Relaxed structures from a DFT study of the etch step *WOF2 + *F → WOF3(g) (the W is an adatom, and takes F from the terrace) on W(110) with 3.5 F per nm² on its terrace

They can include metastable forms and reference structures, such as a clean host or a free molecule. Learned potentials proposed many of the starting structures, and made any amorphous part.

A slab (F6OW65), relaxed in r2SCAN+rVV10 with the first 32 atoms held:
72
Lattice="10.9511 0 0 -3.6504 10.3248 0 0 0 22.5" pbc="T T F"
W 0.913 1.291 6
W 3.65 1.291 6
W 6.388 1.291 6
W 9.126 1.291 6
W 0 3.872 6
W 2.738 3.872 6
W 5.475 3.872 6
W 8.213 3.872 6
W -0.913 6.453 6
W 1.825 6.453 6
W 4.563 6.453 6
W 7.301 6.453 6
W -1.825 9.034 6
W 0.913 9.034 6
W 3.65 9.034 6
W 6.388 9.034 6
W 0 0 8.235
W 2.738 0 8.235
W 5.476 0 8.235
W 8.213 0 8.235
W -0.913 2.581 8.235
W 1.825 2.581 8.235
W 4.563 2.581 8.235
W 7.301 2.581 8.235
W -1.825 5.162 8.235
W 0.913 5.162 8.235
W 3.65 5.162 8.235
W 6.388 5.162 8.235
W -2.738 7.744 8.235
W 0 7.744 8.235
W 2.738 7.744 8.235
W 5.475 7.744 8.235
W 6.415 9.06 10.426
W 0.918 1.294 10.511
W 3.643 1.295 10.472
W 6.389 1.286 10.465
W 9.127 1.3 10.479
W -0.008 3.874 10.5
W 2.719 3.852 10.475
W 5.47 3.863 10.453
W 8.199 3.888 10.472
W 1.829 6.447 10.483
W 4.559 6.443 10.476
W -0.922 6.461 10.489
W 7.295 6.469 10.511
W -1.821 9.043 10.498
W 0.921 9.025 10.484
W 3.663 9.027 10.479
W 8.184 0.008 12.628
W 4.551 2.566 12.613
W 7.284 2.556 12.622
W 9.916 2.615 12.631
W 3.697 5.135 12.605
W 0.103 7.71 12.623
W 5.53 7.814 12.63
W 1.856 10.319 12.615
W 7.27 10.301 12.633
W 2.775 0.03 12.67
W 1.911 2.583 12.726
W -1.782 5.133 12.684
W 6.333 5.086 12.715
W 0.816 5.179 12.657
W 8.152 7.782 12.714
W 2.727 7.741 12.758
F 0.177 1.666 14.079
F -0.983 8.703 14.124
F 8.59 6.428 14.248
F 1.469 3.969 14.264
O 3.015 6.447 14.363
W 4.853 6.562 14.661
F 6.355 5.266 14.879
F 5.381 7.263 16.323

A slab (F6OW65), relaxed in r2SCAN+rVV10 with the first 32 atoms held:
72
Lattice="10.9511 0 0 -3.6504 10.3248 0 0 0 22.5" pbc="T T F"
W 0.913 1.291 6
W 3.65 1.291 6
W 6.388 1.291 6
W 9.126 1.291 6
W 0 3.872 6
W 2.738 3.872 6
W 5.475 3.872 6
W 8.213 3.872 6
W -0.913 6.453 6
W 1.825 6.453 6
W 4.563 6.453 6
W 7.301 6.453 6
W -1.825 9.034 6
W 0.913 9.034 6
W 3.65 9.034 6
W 6.388 9.034 6
W 0 0 8.235
W 2.738 0 8.235
W 5.476 0 8.235
W 8.213 0 8.235
W -0.913 2.581 8.235
W 1.825 2.581 8.235
W 4.563 2.581 8.235
W 7.301 2.581 8.235
W -1.825 5.162 8.235
W 0.913 5.162 8.235
W 3.65 5.162 8.235
W 6.388 5.162 8.235
W -2.738 7.744 8.235
W 0 7.744 8.235
W 2.738 7.744 8.235
W 5.475 7.744 8.235
W 2.727 3.829 10.432
W 0.906 1.29 10.509
W 3.644 1.283 10.472
W 6.384 1.296 10.476
W 9.124 1.299 10.503
W -0.019 3.873 10.481
W 5.466 3.865 10.489
W 8.199 3.879 10.477
W 1.833 6.436 10.473
W -0.915 6.455 10.484
W 4.566 6.459 10.463
W 7.316 6.461 10.474
W -1.827 9.041 10.48
W 0.93 9.027 10.483
W 3.655 9.033 10.487
W 6.413 9.053 10.476
W 1.875 2.575 12.637
W 9.951 2.704 12.632
W 3.605 5.096 12.621
W 0.904 5.2 12.62
W 5.518 7.705 12.596
W 0.091 7.759 12.611
W -0.884 10.282 12.618
W 1.862 10.28 12.605
W 8.182 0.071 12.654
W 7.318 2.533 12.684
W 4.519 2.561 12.692
W -1.763 5.19 12.685
W 6.39 5.173 12.657
W 8.179 7.774 12.695
W 7.318 10.224 12.736
W 2.766 7.737 12.765
F 0.312 1.843 14.054
F 5.896 2.57 14.278
F -2.24 6.537 14.292
F 5.874 10.225 14.281
O 4.078 7.903 14.371
W 4.592 6.131 14.652
F 6.319 5.144 14.821
F 4.153 5.398 16.323

A slab (F6OW65), relaxed in r2SCAN+rVV10 with the first 32 atoms held:
72
Lattice="10.9511 0 0 -3.6504 10.3248 0 0 0 22.5" pbc="T T F"
W 0.913 1.291 6
W 3.65 1.291 6
W 6.388 1.291 6
W 9.126 1.291 6
W 0 3.872 6
W 2.738 3.872 6
W 5.475 3.872 6
W 8.213 3.872 6
W -0.913 6.453 6
W 1.825 6.453 6
W 4.563 6.453 6
W 7.301 6.453 6
W -1.825 9.034 6
W 0.913 9.034 6
W 3.65 9.034 6
W 6.388 9.034 6
W 0 0 8.235
W 2.738 0 8.235
W 5.476 0 8.235
W 8.213 0 8.235
W -0.913 2.581 8.235
W 1.825 2.581 8.235
W 4.563 2.581 8.235
W 7.301 2.581 8.235
W -1.825 5.162 8.235
W 0.913 5.162 8.235
W 3.65 5.162 8.235
W 6.388 5.162 8.235
W -2.738 7.744 8.235
W 0 7.744 8.235
W 2.738 7.744 8.235
W 5.475 7.744 8.235
W 2.709 3.84 10.429
W 0.906 1.286 10.486
W 3.644 1.285 10.498
W 6.38 1.294 10.463
W 9.118 1.295 10.484
W -0.028 3.883 10.483
W 5.448 3.881 10.467
W 8.202 3.886 10.479
W 1.831 6.439 10.467
W -0.914 6.459 10.513
W 4.566 6.463 10.465
W 7.299 6.463 10.492
W -1.816 9.035 10.507
W 0.925 9.031 10.51
W 3.651 9.028 10.476
W 6.398 9.064 10.453
W 5.594 0.027 12.626
W 8.179 0.095 12.628
W 1.788 2.603 12.591
W 7.258 2.632 12.597
W 3.586 5.096 12.625
W 0.891 5.193 12.641
W 5.525 7.749 12.629
W -3.582 10.284 12.644
W 2.643 0.018 12.742
W 4.537 2.585 12.653
W 9.987 2.648 12.662
W -1.812 5.147 12.703
W 6.342 5.121 12.694
W 0.151 7.751 12.677
W 2.736 7.774 12.736
W 8.086 7.754 12.659
F 9.761 0.766 14.12
F 4.365 0.876 14.114
F -2.131 6.598 14.239
F -0.586 8.9 14.249
O 4.052 7.958 14.354
W 4.548 6.181 14.655
F 6.262 5.187 14.88
F 4.081 5.506 16.346

A slab (F3W64), relaxed in r2SCAN+rVV10 with the first 32 atoms held:
67
Lattice="10.9511 0 0 -3.6504 10.3248 0 0 0 22.5" pbc="T T F"
W 0.913 1.291 6
W 3.65 1.291 6
W 6.388 1.291 6
W 9.126 1.291 6
W 0 3.872 6
W 2.738 3.872 6
W 5.475 3.872 6
W 8.213 3.872 6
W -0.913 6.453 6
W 1.825 6.453 6
W 4.563 6.453 6
W 7.301 6.453 6
W -1.825 9.034 6
W 0.913 9.034 6
W 3.65 9.034 6
W 6.388 9.034 6
W 0 0 8.235
W 2.738 0 8.235
W 5.476 0 8.235
W 8.213 0 8.235
W -0.913 2.581 8.235
W 1.825 2.581 8.235
W 4.563 2.581 8.235
W 7.301 2.581 8.235
W -1.825 5.162 8.235
W 0.913 5.162 8.235
W 3.65 5.162 8.235
W 6.388 5.162 8.235
W -2.738 7.744 8.235
W 0 7.744 8.235
W 2.738 7.744 8.235
W 5.475 7.744 8.235
W 0.916 1.293 10.46
W 3.662 1.281 10.509
W 6.391 1.276 10.497
W 9.133 1.279 10.478
W 0.004 3.872 10.477
W 2.747 3.867 10.478
W 5.469 3.872 10.48
W 8.212 3.871 10.468
W -0.905 6.449 10.476
W 1.824 6.451 10.48
W 4.56 6.452 10.476
W 7.306 6.454 10.465
W -1.829 9.042 10.481
W 0.914 9.032 10.507
W 3.64 9.036 10.475
W 6.386 9.044 10.482
W 2.621 0.011 12.628
W -0.88 2.637 12.6
W 1.845 2.567 12.629
W 7.372 2.627 12.598
W 3.657 5.129 12.647
W -1.823 5.181 12.634
W 0.928 5.183 12.639
W 6.401 5.153 12.63
W 2.774 7.728 12.627
W 5.462 7.686 12.604
W 8.178 7.714 12.611
W 5.597 0.016 12.738
W 8.2 0.034 12.69
W 4.538 2.607 12.702
W 0.011 7.699 12.664
W -3.63 10.285 12.684
F 0.168 9.411 14.091
F 9.586 0.042 14.294
F 5.12 1.363 14.3

A slab (F6OW65), relaxed in r2SCAN+rVV10 with the first 32 atoms held:
72
Lattice="10.9511 0 0 -3.6504 10.3248 0 0 0 22.5" pbc="T T F"
W 0.913 1.291 6
W 3.65 1.291 6
W 6.388 1.291 6
W 9.126 1.291 6
W 0 3.872 6
W 2.738 3.872 6
W 5.475 3.872 6
W 8.213 3.872 6
W -0.913 6.453 6
W 1.825 6.453 6
W 4.563 6.453 6
W 7.301 6.453 6
W -1.825 9.034 6
W 0.913 9.034 6
W 3.65 9.034 6
W 6.388 9.034 6
W 0 0 8.235
W 2.738 0 8.235
W 5.476 0 8.235
W 8.213 0 8.235
W -0.913 2.581 8.235
W 1.825 2.581 8.235
W 4.563 2.581 8.235
W 7.301 2.581 8.235
W -1.825 5.162 8.235
W 0.913 5.162 8.235
W 3.65 5.162 8.235
W 6.388 5.162 8.235
W -2.738 7.744 8.235
W 0 7.744 8.235
W 2.738 7.744 8.235
W 5.475 7.744 8.235
W 3.629 1.274 10.447
W 7.319 6.488 10.421
W 0.898 1.29 10.503
W 6.371 1.304 10.481
W 9.105 1.305 10.519
W 0.002 3.867 10.486
W 2.76 3.855 10.489
W 5.473 3.861 10.459
W 8.208 3.875 10.468
W 1.836 6.447 10.488
W -0.907 6.453 10.459
W 4.566 6.455 10.494
W -1.822 9.039 10.463
W 0.921 9.023 10.474
W 3.646 9.036 10.5
W 6.381 9.044 10.495
W -1.802 5.191 12.606
W 0.937 5.217 12.604
W 6.403 5.187 12.607
W 0.012 7.75 12.627
W 8.181 7.734 12.603
W -0.952 10.296 12.603
W 1.833 10.322 12.611
W 8.172 0.096 12.677
W 1.821 2.542 12.673
W 4.511 2.52 12.721
W 7.35 2.621 12.75
W -0.899 2.715 12.691
W 3.636 5.151 12.703
W 5.494 7.666 12.653
W 2.732 7.772 12.698
W 7.309 10.225 12.66
F 9.591 0.198 14.242
F 0.407 2.506 14.299
F 4.201 8.01 14.262
O 4.591 2.617 14.684
W 5.652 4.123 14.795
F 7.196 2.853 14.939
F 3.935 5.155 14.896
F 6.374 5.166 16.16

A slab (F6OW65), relaxed in r2SCAN+rVV10 with the first 32 atoms held:
72
Lattice="10.9511 0 0 -3.6504 10.3248 0 0 0 22.5" pbc="T T F"
W 0.913 1.291 6
W 3.65 1.291 6
W 6.388 1.291 6
W 9.126 1.291 6
W 0 3.872 6
W 2.738 3.872 6
W 5.475 3.872 6
W 8.213 3.872 6
W -0.913 6.453 6
W 1.825 6.453 6
W 4.563 6.453 6
W 7.301 6.453 6
W -1.825 9.034 6
W 0.913 9.034 6
W 3.65 9.034 6
W 6.388 9.034 6
W 0 0 8.235
W 2.738 0 8.235
W 5.476 0 8.235
W 8.213 0 8.235
W -0.913 2.581 8.235
W 1.825 2.581 8.235
W 4.563 2.581 8.235
W 7.301 2.581 8.235
W -1.825 5.162 8.235
W 0.913 5.162 8.235
W 3.65 5.162 8.235
W 6.388 5.162 8.235
W -2.738 7.744 8.235
W 0 7.744 8.235
W 2.738 7.744 8.235
W 5.475 7.744 8.235
W 3.618 1.266 10.425
W 7.308 6.472 10.438
W 0.9 1.294 10.504
W 6.38 1.287 10.47
W 9.101 1.313 10.527
W 0.001 3.865 10.485
W 2.747 3.859 10.48
W 5.492 3.876 10.468
W 8.201 3.875 10.471
W 1.84 6.447 10.492
W 4.564 6.444 10.502
W -0.905 6.457 10.458
W -1.827 9.032 10.463
W 0.926 9.022 10.477
W 3.65 9.031 10.497
W 6.384 9.047 10.493
W 4.538 2.552 12.588
W -1.792 5.19 12.588
W 0.938 5.214 12.606
W 5.485 7.684 12.63
W 0.019 7.759 12.629
W 8.205 7.761 12.597
W -0.934 10.322 12.605
W 1.844 10.323 12.616
W 8.181 0.087 12.677
W 1.824 2.547 12.689
W -0.904 2.718 12.687
W 3.608 5.112 12.743
W 6.429 5.227 12.652
W 2.733 7.77 12.707
W 7.318 10.229 12.668
W 7.321 2.571 12.854
F 9.597 0.141 14.252
F 0.4 2.479 14.299
F 4.214 7.931 14.27
F 6.344 5.234 14.73
O 7.014 2.757 14.837
W 5.332 3.487 14.792
F 3.899 4.978 14.892
F 4.345 2.424 15.941

A slab (F6OW65), relaxed in r2SCAN+rVV10 with the first 32 atoms held:
72
Lattice="10.9511 0 0 -3.6504 10.3248 0 0 0 22.5" pbc="T T F"
W 0.913 1.291 6
W 3.65 1.291 6
W 6.388 1.291 6
W 9.126 1.291 6
W 0 3.872 6
W 2.738 3.872 6
W 5.475 3.872 6
W 8.213 3.872 6
W -0.913 6.453 6
W 1.825 6.453 6
W 4.563 6.453 6
W 7.301 6.453 6
W -1.825 9.034 6
W 0.913 9.034 6
W 3.65 9.034 6
W 6.388 9.034 6
W 0 0 8.235
W 2.738 0 8.235
W 5.476 0 8.235
W 8.213 0 8.235
W -0.913 2.581 8.235
W 1.825 2.581 8.235
W 4.563 2.581 8.235
W 7.301 2.581 8.235
W -1.825 5.162 8.235
W 0.913 5.162 8.235
W 3.65 5.162 8.235
W 6.388 5.162 8.235
W -2.738 7.744 8.235
W 0 7.744 8.235
W 2.738 7.744 8.235
W 5.475 7.744 8.235
W 7.318 6.485 10.431
W 0.898 1.288 10.497
W 3.637 1.268 10.462
W 6.38 1.305 10.496
W 9.104 1.304 10.512
W -0.001 3.866 10.489
W 2.759 3.86 10.486
W 5.474 3.871 10.465
W 8.217 3.877 10.476
W 1.843 6.437 10.478
W -0.906 6.452 10.466
W 4.57 6.455 10.479
W -1.822 9.04 10.465
W 0.913 9.032 10.485
W 3.635 9.049 10.469
W 6.377 9.047 10.483
W -1.816 5.174 12.62
W 0.93 5.207 12.605
W 6.412 5.193 12.629
W -0.009 7.679 12.614
W 2.754 7.738 12.619
W 5.458 7.74 12.614
W 8.184 7.733 12.603
W -3.608 10.243 12.63
W 2.678 0.008 12.657
W 8.142 0.023 12.66
W 1.843 2.538 12.654
W 4.511 2.574 12.673
W -0.921 2.681 12.733
W 7.309 2.655 12.739
W 1.843 10.277 12.669
W 3.653 5.203 12.75
F 9.7 0.726 14.094
F 0.392 10.052 14.241
F 0.501 2.761 14.288
O 4.564 2.574 14.651
W 5.628 4.067 14.804
F 7.18 2.795 14.931
F 3.918 5.108 14.94
F 6.353 5.069 16.201
